Relaxed structures: P213 FeSi(110) on F-43m GaSb(110)

1 cell of FeSi(110) on 1 of GaSb(110), with [001] along [1-10]; the film is strained by −1.8% and −1.8% in the plane and +1.3% along its normal. The learned potential PET-MAD placed the film on the substrate, for up to three pairs of terminations. DFT then relaxed up to 6 Å on each side of the interface, with the rest of the substrate held and the rest of the film rigid, and the same atoms of each slab alone.

The interface (32 Fe, 11 Ga, 11 Sb and 32 Si atoms), relaxed in r2SCAN+rVV10:
86
Lattice="4.3202 0 0 0 6.1097 0 0 0 61.44" pbc="T T F"
Sb 2.155 1.736 6.835
Ga 4.313 0.458 7.615
Ga 2.165 3.026 9.173
Sb 0.003 4.568 9.3
Ga 0.003 0.015 11.443
Sb 2.163 1.552 11.408
Ga 2.16 3.055 13.589
Sb 0 4.582 13.589
Ga 0 0 15.749
Sb 2.16 1.527 15.749
Ga 2.16 3.055 17.909
Sb 0 4.582 17.909
Ga 0 0 20.07
Sb 2.16 1.527 20.07
Ga 2.16 3.055 22.23
Sb 0 4.582 22.23
Sb 2.142 1.476 24.344
Ga 4.301 6.068 24.426
Ga 2.164 3.118 26.372
Sb 0.009 4.633 26.665
Sb 2.314 1.675 28.678
Ga 3.461 5.406 29.188
Si 1.151 3.994 30.025
Si 0.317 1.497 30.546
Fe 3.323 3.312 30.473
Fe 2.38 1.019 31.256
Fe 0.195 5.525 31.368
Fe 1.159 3.169 32.12
Si 2.436 5.013 32.057
Si 3.243 2.511 32.685
Si 1.077 0.948 33.082
Fe 3.309 0.288 33.668
Si 0.282 4.593 33.654
Fe 2.353 4.03 34.365
Fe 0.195 2.492 34.528
Fe 1.156 0.124 35.234
Si 2.441 1.938 35.234
Si 3.239 5.553 35.802
Si 1.079 4.022 36.222
Si 0.283 1.531 36.794
Fe 3.315 3.341 36.801
Fe 2.353 0.97 37.511
Fe 0.193 5.548 37.666
Fe 1.152 3.179 38.374
Si 2.443 4.988 38.382
Si 3.239 2.498 38.954
Si 1.079 0.967 39.374
Si 0.283 4.585 39.946
Fe 3.315 0.286 39.953
Fe 2.353 4.025 40.663
Fe 0.193 2.493 40.818
Fe 1.152 0.124 41.525
Si 2.443 1.933 41.533
Si 3.239 5.553 42.106
Si 1.079 4.022 42.526
Si 0.283 1.531 43.098
Fe 3.315 3.341 43.105
Fe 2.353 0.97 43.814
Fe 0.193 5.548 43.97
Fe 1.152 3.179 44.677
Si 2.443 4.988 44.685
Si 3.239 2.498 45.258
Si 1.079 0.967 45.677
Si 0.283 4.585 46.25
Fe 3.315 0.286 46.256
Fe 2.353 4.025 46.966
Fe 0.193 2.493 47.122
Fe 1.152 0.124 47.829
Si 2.443 1.933 47.837
Si 3.239 5.553 48.409
Si 1.079 4.022 48.829
Si 0.279 1.531 49.392
Fe 3.311 3.345 49.402
Fe 2.358 0.98 50.086
Fe 0.197 5.544 50.26
Fe 1.138 3.179 50.968
Si 2.44 4.978 50.975
Si 3.24 2.524 51.558
Si 1.088 0.951 51.93
Fe 3.322 0.314 52.468
Si 0.263 4.553 52.656
Fe 2.373 4.058 53.211
Fe 0.226 2.423 53.384
Fe 1.132 0.094 54.041
Si 2.409 1.942 54.051
Si 3.29 5.66 54.625

The strained slab of P213 FeSi(110) alone (32 Fe and 32 Si atoms), relaxed in r2SCAN+rVV10:
64
Lattice="4.3202 0 0 0 6.1097 0 0 0 38.4" pbc="T T F"
Si 1.146 3.807 6.849
Si 0.238 1.484 7.421
Fe 3.297 3.337 7.469
Fe 2.369 0.992 8.124
Fe 0.192 5.482 8.281
Si 2.393 4.98 8.868
Fe 1.15 3.125 9.053
Si 3.24 2.486 9.575
Si 1.064 0.923 9.946
Fe 3.292 0.253 10.538
Si 0.276 4.57 10.532
Fe 2.349 4 11.26
Fe 0.186 2.456 11.428
Fe 1.143 0.091 12.119
Si 2.428 1.904 12.115
Si 3.23 5.521 12.687
Si 1.07 3.99 13.107
Si 0.274 1.499 13.679
Fe 3.306 3.309 13.686
Fe 2.344 0.938 14.396
Fe 0.184 5.516 14.551
Fe 1.143 3.147 15.258
Si 2.433 4.956 15.266
Si 3.23 2.466 15.839
Si 1.07 0.935 16.259
Fe 3.306 0.254 16.838
Si 0.274 4.553 16.831
Fe 2.344 3.993 17.547
Fe 0.184 2.461 17.703
Fe 1.143 0.092 18.41
Si 2.433 1.901 18.418
Si 3.23 5.521 18.991
Si 1.07 3.99 19.41
Si 0.274 1.499 19.983
Fe 3.306 3.309 19.99
Fe 2.344 0.938 20.699
Fe 0.184 5.516 20.855
Fe 1.143 3.147 21.562
Si 2.433 4.956 21.57
Si 3.23 2.466 22.142
Si 1.07 0.935 22.562
Fe 3.306 0.254 23.141
Si 0.274 4.553 23.134
Fe 2.344 3.993 23.851
Fe 0.184 2.461 24.006
Fe 1.143 0.092 24.714
Si 2.433 1.901 24.721
Si 3.23 5.521 25.294
Si 1.07 3.99 25.714
Si 0.269 1.499 26.277
Fe 3.302 3.313 26.287
Fe 2.349 0.948 26.971
Fe 0.188 5.512 27.145
Fe 1.129 3.147 27.852
Si 2.431 4.946 27.86
Si 3.231 2.492 28.442
Si 1.079 0.919 28.815
Fe 3.313 0.282 29.353
Si 0.253 4.521 29.541
Fe 2.364 4.026 30.096
Fe 0.216 2.391 30.268
Fe 1.123 0.062 30.925
Si 2.4 1.91 30.936
Si 3.28 5.628 31.51
